Relaxed crystal structures

FeRhSb6 (C2/m), relaxed in r2SCAN:
{"group": "C2/m", "cell": {"a": 13.125, "b": 9.255, "c": 9.254, "beta": 135.19}, "sites": [["Fe", "4e", 0.25, 0.25, 0], ["Rh", "4f", 0.25, 0.25, 0.5], ["Sb", "4i", 0.1621, 0, 0.3144], ["Sb", "4i", 0.1599, 0, 0.0007], ["Sb", "8j", 0.0038, 0.3441, 0.8428], ["Sb", "8j", 0.1562, 0.1611, 0.6592]]}

NiRhAs6 (C2/m), relaxed in r2SCAN:
{"group": "C2/m", "cell": {"a": 11.905, "b": 8.427, "c": 8.422, "beta": 134.94}, "sites": [["Ni", "4e", 0.25, 0.25, 0], ["Rh", "4f", 0.25, 0.25, 0.5], ["As", "4i", 0.149, 0, 0.2931], ["As", "4i", 0.1546, 0, 0.0039], ["As", "8j", 0.0041, 0.3526, 0.8519], ["As", "8j", 0.1478, 0.1524, 0.6522]]}

NiRhAs6 (Pmmn), relaxed in r2SCAN:
{"group": "Pmmn", "origin": 2, "cell": {"a": 8.44, "b": 8.43, "c": 8.41}, "sites": [["Ni", "4c", 0, 0, 0], ["Rh", "4d", 0, 0, 0.5], ["As", "4e", 0.25, 0.5968, 0.9018], ["As", "4e", 0.25, 0.5996, 0.6062], ["As", "4f", 0.3994, 0.25, 0.0947], ["As", "4f", 0.3953, 0.25, 0.3991], ["As", "8g", 0.5977, 0.3977, 0.7554]]}
